Relaxed structures from a DFT study of interstitial O in a stack of monoclinic HfO2(010) between W(110) electrodes with 5.6 more O per nm²

They can include metastable forms and reference structures, such as a clean host or a free molecule. Learned potentials proposed many of the starting structures, and made any amorphous part.

A periodic cell (Hf56O125W75), relaxed in r2SCAN:
256
Lattice="10.59 0 0 -1.6816 10.0883 0 -0.566 0.2273 30.3975" pbc="T T T"
W 2.518 0.919 0.044
W 5.682 6.902 0.003
W 10.468 0.105 0.128
W 2.671 3.538 0.066
W 0.267 5.533 0.086
W 3.065 8.855 0.072
W 6.402 0.495 2.145
W 9.105 1.165 2.217
W 3.967 2.51 2.23
W 6.657 3.18 2.17
W 9.358 3.846 2.208
W 1.461 4.521 2.248
W 4.191 5.203 2.196
W 6.891 5.87 2.171
W -1.004 6.554 2.205
W 1.696 7.205 2.248
W 4.453 7.901 2.151
W 7.159 8.561 2.183
W 1.999 9.897 2.205
W 1.224 1.846 2.264
W -0.718 9.238 2.251
W 5.17 1.505 4.408
W 7.87 2.169 4.442
W -0.023 2.849 4.447
W 2.711 3.516 4.438
W 5.429 4.188 4.426
W 8.136 4.862 4.449
W 2.971 6.21 4.416
W 5.675 6.878 4.421
W 8.388 7.545 4.447
W 3.229 8.91 4.422
W 5.931 9.566 4.432
W 10.323 0.148 4.458
W 2.441 0.828 4.455
W 0.241 5.533 4.484
W 0.502 8.225 4.457
W 1.211 1.828 6.638
W 3.931 2.512 6.649
W 1.448 4.519 6.647
W 4.179 5.189 6.634
W 6.39 0.475 6.7
W 9.12 1.158 6.689
W 6.641 3.184 6.67
W 9.353 3.854 6.731
W 6.91 5.857 6.662
W 1.761 7.231 6.679
W 4.436 7.881 6.676
W 7.167 8.559 6.68
W -0.73 9.212 6.712
W 2.052 9.915 6.651
W -0.997 6.529 6.76
W 2.42 0.804 8.811
W 2.587 3.433 8.841
W 5.353 4.249 8.842
W 2.902 6.116 8.833
W 5.588 6.913 8.766
W 0.662 8.272 8.777
W 5.918 9.577 8.808
W 10.356 0.162 8.899
W 5.133 1.572 8.899
W 7.845 2.121 8.87
W -0.004 2.861 8.942
W 0.376 5.522 8.937
W 8.027 4.8 8.984
W 8.236 7.515 9.012
W 3.195 8.98 9.079
O -0.469 7.154 10.094
O 4.981 8.31 10.196
O -0.747 4.483 10.289
O 5.224 2.989 10.429
O 4.688 5.761 10.394
O 8.252 8.949 10.53
O 5.231 0.436 10.644
O 7.87 0.737 10.564
O 7.814 3.341 10.591
O -0.249 1.52 10.654
O 1.812 5.876 10.679
O 7.688 6.204 10.701
O 2.476 0.714 10.841
O 2.87 3.416 10.838
O 1.986 8.463 10.751
Hf 6.537 2.019 11.587
Hf 1.428 2.206 11.649
Hf 5.964 7.122 11.68
Hf 0.69 7.214 11.807
Hf 7.662 10.173 12.027
Hf 8.433 4.775 12.053
Hf 3.162 4.964 12.056
Hf 2.223 10.051 12.143
O 6.039 8.891 12.65
O 6.747 3.814 12.767
O 1.473 3.917 12.818
O 0.637 8.888 12.897
O -0.71 6.209 12.986
O 4.63 6.299 13.006
O 5.36 1.248 13.152
O 0.126 1.266 13.159
O 8.025 1.297 13.187
O 1.97 6.339 13.242
O 7.238 6.253 13.208
O 2.719 1.33 13.277
O 9.407 3.784 13.515
O 4.082 3.866 13.537
O 3.314 8.851 13.468
O 8.539 8.909 13.499
Hf 5.811 4.888 14.223
Hf 4.987 9.936 14.172
Hf 0.495 4.897 14.262
Hf -0.371 9.989 14.281
Hf 8.498 7.205 14.644
Hf 9.333 2.113 14.692
Hf 4.046 2.153 14.701
Hf 3.234 7.209 14.692
O 5.785 3.187 15.349
O -0.366 8.22 15.339
O 4.998 8.22 15.285
O 0.473 3.178 15.366
O 2.622 0.747 15.748
O 7.918 0.728 15.693
O -0.886 5.79 15.744
O 1.773 5.792 15.722
O 7.07 5.785 15.709
O -0.031 0.734 15.805
O 5.284 0.726 15.766
O 4.427 5.799 15.753
O 8.426 3.184 16.149
O 2.31 8.243 16.14
O 7.603 8.225 16.146
O 3.133 3.2 16.169
Hf 6.701 2.118 16.824
Hf 0.556 7.177 16.828
Hf 5.868 7.167 16.822
Hf 1.403 2.138 16.857
Hf 3.146 4.935 17.264
Hf 8.434 4.922 17.254
Hf 2.312 9.977 17.263
Hf 7.596 9.953 17.275
O 1.414 3.879 17.928
O 6.703 3.867 17.917
O 0.57 8.918 17.917
O 5.853 8.913 17.906
O 0.121 1.259 18.311
O 5.417 1.266 18.291
O -0.726 6.307 18.279
O 4.576 6.31 18.281
O 2.771 1.272 18.377
O 8.064 1.26 18.373
O 1.928 6.326 18.362
O 7.222 6.313 18.368
O 4.056 3.876 18.748
O 9.343 3.867 18.741
O 3.216 8.923 18.752
O 8.498 8.914 18.763
Hf 0.49 4.915 19.416
Hf 5.794 4.915 19.418
Hf -0.337 9.961 19.424
Hf 4.957 9.968 19.422
Hf 3.208 7.189 19.848
Hf 4.048 2.139 19.856
Hf 9.342 2.139 19.867
Hf 8.501 7.181 19.863
O 0.487 3.178 20.504
O 5.785 3.186 20.519
O -0.344 8.225 20.505
O 4.961 8.235 20.507
O 2.626 0.732 20.877
O 7.921 0.74 20.9
O 1.778 5.798 20.855
O 7.072 5.805 20.882
O -0.025 0.748 20.999
O 5.276 0.75 20.974
O -0.864 5.788 20.956
O 4.433 5.802 20.952
O 3.117 3.184 21.306
O 8.42 3.19 21.328
O 2.303 8.24 21.335
O 7.614 8.238 21.369
Hf 1.402 2.115 22.017
Hf 6.701 2.13 22.025
Hf 0.573 7.171 22
Hf 5.871 7.199 22.014
Hf 3.149 4.926 22.408
Hf 8.443 4.931 22.447
Hf 2.326 9.97 22.452
Hf 7.6 9.97 22.487
O 1.415 3.866 23.063
O 6.714 3.868 23.108
O 0.574 8.905 23.128
O 5.862 8.924 23.14
O 2.774 1.273 23.486
O 5.424 1.266 23.515
O -0.719 6.335 23.469
O 1.95 6.326 23.481
O 4.594 6.338 23.474
O 0.121 1.235 23.551
O 8.058 1.266 23.571
O 7.24 6.327 23.555
O 4.079 3.891 23.854
O 9.345 3.855 23.877
O 3.234 8.916 23.934
O 8.483 8.909 24.002
Hf 0.505 4.924 24.536
Hf 5.816 4.955 24.565
Hf -0.346 9.905 24.592
Hf 4.939 9.948 24.651
Hf 3.979 2.186 25.003
Hf 3.257 7.16 25.027
Hf 9.278 2.156 25.078
Hf 8.52 7.172 25.117
O 0.396 3.214 25.637
O 5.63 3.313 25.749
O 4.943 8.239 25.797
O -0.384 8.263 25.837
O 1.856 5.77 25.93
O 2.539 0.779 25.954
O 7.819 0.774 26.108
O -0.798 5.775 26.067
O 4.495 5.804 26.13
O 7.142 5.771 26.052
O 5.179 0.896 26.281
O 2.949 3.224 26.355
O 8.204 3.261 26.373
O 2.268 8.315 26.393
O -0.196 0.865 26.5
O 7.5 8.265 26.576
Hf 0.769 7.015 27.139
Hf 6.568 2.347 27.245
Hf 5.952 6.996 27.211
Hf 1.223 2.344 27.287
Hf 2.035 10.011 27.438
Hf 3.492 4.716 27.692
Hf 8.839 4.784 27.705
Hf 7.356 9.96 27.667
O -0.522 3.18 28.29
O 2.311 1.052 28.449
O 2.431 6.356 28.4
O 1.913 3.798 28.498
O -0.244 5.947 28.488
O 7.494 1.068 28.642
O 4.799 3.057 28.552
O 7.654 6.353 28.646
O 1.014 8.576 28.611
O 7.293 3.721 28.71
O 5.059 5.788 28.692
O 5.763 8.464 28.695
O -1.814 9.035 29.017
O 3.382 10.26 29.028
W -0.526 3.004 30.276
W -0.099 8.489 30.334
W 5.437 9.824 30.282
W 4.612 1.785 30.357
W 7.447 2.368 30.378
W 4.837 4.403 30.356
W 7.588 5.057 30.377
W 2.392 6.436 30.387
W 7.866 7.685 30.36

A periodic cell (Hf56O125W75), relaxed in r2SCAN:
256
Lattice="10.59 0 0 -1.6816 10.0883 0 -0.566 0.2273 30.3975" pbc="T T T"
W 2.504 0.906 0.038
W 5.667 6.887 0.006
W 10.455 0.092 0.131
W 2.659 3.53 0.064
W 0.248 5.517 0.086
W 3.05 8.846 0.067
W 6.39 0.484 2.144
W 9.092 1.155 2.216
W 3.951 2.499 2.227
W 6.642 3.17 2.169
W 9.343 3.835 2.207
W 4.175 5.191 2.202
W 6.878 5.86 2.171
W -1.02 6.542 2.2
W 1.68 7.193 2.242
W 4.435 7.886 2.152
W 7.141 8.55 2.182
W -0.736 9.224 2.249
W 1.984 9.886 2.202
W 1.208 1.836 2.261
W 1.446 4.511 2.251
W 2.426 0.821 4.449
W 5.159 1.488 4.4
W 7.853 2.162 4.434
W -0.043 2.838 4.449
W 2.698 3.506 4.437
W 5.417 4.172 4.43
W 2.962 6.192 4.43
W 5.66 6.857 4.422
W 0.488 8.208 4.446
W 3.216 8.889 4.41
W 5.918 9.55 4.426
W 10.305 0.144 4.454
W 8.112 4.851 4.451
W 0.224 5.517 4.479
W 8.363 7.532 4.452
W 1.196 1.82 6.635
W 3.927 2.5 6.632
W 2.027 9.893 6.614
W 6.389 0.457 6.671
W 9.084 1.151 6.705
W 6.626 3.178 6.687
W 9.324 3.842 6.731
W 1.426 4.508 6.659
W 4.169 5.162 6.661
W 6.876 5.83 6.691
W -1.017 6.514 6.74
W 1.732 7.213 6.661
W 4.436 7.869 6.673
W 7.154 8.544 6.679
W -0.747 9.204 6.695
W 10.313 0.189 8.831
W 2.402 0.765 8.818
W 5.131 1.468 8.776
W 2.649 3.378 8.829
W 2.893 6.098 8.843
W 5.566 6.903 8.754
W 0.596 8.26 8.751
W 7.742 2.154 8.938
W -0.061 2.86 8.926
W 0.347 5.532 8.947
W 5.901 9.647 8.932
W 8.051 4.8 9.011
W 8.249 7.458 8.968
W 3.192 8.829 8.964
W 5.323 4.139 9.093
O -0.484 7.209 10.16
O 4.95 8.357 10.189
O -0.726 4.47 10.291
O 4.476 5.969 10.298
O 7.794 9.005 10.313
O 7.691 0.833 10.637
O -0.309 1.48 10.642
O 1.807 5.797 10.647
O 7.835 3.407 10.668
O 7.678 6.212 10.7
O 2.102 8.492 10.745
O 2.374 0.631 10.836
O 5.018 0.99 10.762
O 2.842 3.277 10.805
O 5.234 3.825 11.049
Hf 1.378 2.167 11.649
Hf 6.401 2.253 11.641
Hf 5.956 7.144 11.682
Hf 0.8 7.206 11.804
Hf 9.269 0.131 12.027
Hf 3.327 4.822 11.973
Hf 8.478 4.818 12.106
Hf 2.249 10.099 12.139
O 6.035 8.89 12.65
O 1.569 3.876 12.805
O 0.688 8.873 12.902
O 6.946 3.792 13.024
O -0.636 6.216 12.975
O 4.695 6.259 12.99
O 0.115 1.258 13.152
O 5.387 1.277 13.243
O 8.042 1.289 13.211
O 2.064 6.299 13.199
O 7.271 6.291 13.201
O 2.725 1.33 13.266
O 3.348 8.867 13.439
O 8.567 8.904 13.414
O 9.537 3.767 13.458
O 4.124 3.857 13.589
Hf 0.581 4.887 14.214
Hf -0.356 9.99 14.248
Hf 4.996 9.964 14.185
Hf 5.842 4.902 14.274
Hf 8.523 7.23 14.635
Hf 4.056 2.149 14.735
Hf 9.351 2.142 14.694
Hf 3.254 7.215 14.664
O -0.365 8.248 15.335
O 5.008 8.23 15.281
O 0.493 3.193 15.373
O 5.746 3.216 15.444
O 2.63 0.751 15.741
O 7.928 0.751 15.712
O -0.861 5.805 15.722
O 1.798 5.804 15.708
O 7.092 5.81 15.724
O -0.023 0.747 15.788
O 5.3 0.722 15.796
O 4.44 5.824 15.765
O 8.426 3.216 16.128
O 2.314 8.251 16.113
O 7.609 8.253 16.12
O 3.124 3.21 16.181
Hf 6.714 2.13 16.842
Hf 0.57 7.178 16.803
Hf 5.878 7.188 16.823
Hf 1.413 2.144 16.851
Hf 8.459 4.942 17.248
Hf 3.159 4.945 17.263
Hf 2.322 9.971 17.263
Hf 7.611 9.971 17.266
O 1.431 3.884 17.937
O 6.746 3.875 17.947
O 0.583 8.914 17.913
O 5.871 8.926 17.909
O 0.134 1.264 18.307
O 5.431 1.273 18.309
O -0.709 6.314 18.271
O 4.594 6.319 18.289
O 2.786 1.27 18.375
O 8.082 1.268 18.383
O 1.941 6.335 18.355
O 7.239 6.33 18.366
O 4.078 3.881 18.743
O 9.368 3.871 18.73
O 3.234 8.922 18.746
O 8.513 8.919 18.753
Hf 0.504 4.922 19.408
Hf 5.812 4.921 19.415
Hf -0.323 9.964 19.413
Hf 4.972 9.975 19.424
Hf 3.221 7.191 19.844
Hf 4.06 2.144 19.852
Hf 9.356 2.149 19.865
Hf 8.512 7.191 19.857
O 0.495 3.187 20.508
O 5.788 3.195 20.53
O -0.334 8.232 20.503
O 4.969 8.242 20.512
O 2.636 0.735 20.876
O 7.93 0.745 20.905
O 1.79 5.803 20.853
O 7.083 5.811 20.883
O -0.016 0.753 20.995
O 5.285 0.754 20.978
O -0.855 5.796 20.952
O 4.443 5.809 20.957
O 3.122 3.19 21.302
O 8.424 3.198 21.322
O 2.311 8.244 21.331
O 7.621 8.243 21.364
Hf 1.411 2.118 22.01
Hf 6.708 2.134 22.022
Hf 0.582 7.173 21.993
Hf 5.878 7.201 22.011
Hf 3.157 4.929 22.403
Hf 8.451 4.937 22.44
Hf 2.334 9.973 22.447
Hf 7.608 9.974 22.48
O 1.426 3.866 23.065
O 6.725 3.869 23.112
O 0.582 8.904 23.126
O 5.871 8.924 23.143
O 0.128 1.236 23.549
O 2.781 1.273 23.485
O 5.432 1.266 23.519
O -0.713 6.338 23.468
O 1.957 6.328 23.48
O 4.601 6.341 23.477
O 8.065 1.267 23.569
O 7.247 6.329 23.553
O 4.089 3.89 23.85
O 9.353 3.857 23.871
O 3.24 8.916 23.934
O 8.489 8.91 23.999
Hf 0.511 4.926 24.528
Hf 5.821 4.954 24.56
Hf -0.341 9.903 24.584
Hf 4.945 9.945 24.645
Hf 3.984 2.186 24.998
Hf 3.26 7.16 25.026
Hf 9.282 2.159 25.068
Hf 8.524 7.173 25.112
O 0.396 3.218 25.635
O 5.631 3.314 25.752
O 4.942 8.241 25.808
O -0.382 8.265 25.838
O 1.858 5.77 25.93
O 2.537 0.783 25.953
O 7.143 5.772 26.049
O 7.82 0.775 26.105
O -0.796 5.774 26.066
O 4.496 5.802 26.13
O 5.176 0.897 26.285
O 2.951 3.225 26.349
O 8.206 3.259 26.367
O 2.266 8.312 26.393
O -0.195 0.865 26.496
O 7.497 8.265 26.573
Hf 0.767 7.012 27.136
Hf 6.571 2.34 27.239
Hf 5.953 6.988 27.207
Hf 1.229 2.34 27.274
Hf 2.031 10.008 27.434
Hf 3.49 4.714 27.689
Hf 8.844 4.774 27.701
Hf 7.358 9.962 27.655
O -0.52 3.168 28.288
O 2.301 1.043 28.448
O 2.423 6.348 28.401
O 1.913 3.788 28.497
O -0.25 5.95 28.489
O 7.489 1.051 28.638
O 4.793 3.053 28.557
O 7.653 6.337 28.641
O 1.012 8.57 28.615
O 7.296 3.708 28.707
O 5.055 5.783 28.691
O 5.794 8.44 28.725
O -1.828 9.029 29.013
O 3.377 10.248 29.027
W -0.531 2.998 30.275
W 7.849 7.668 30.341
W -0.113 8.484 30.333
W 5.419 9.816 30.286
W 4.604 1.775 30.355
W 7.437 2.354 30.377
W 4.826 4.395 30.357
W 7.576 5.041 30.37
W 2.382 6.427 30.387
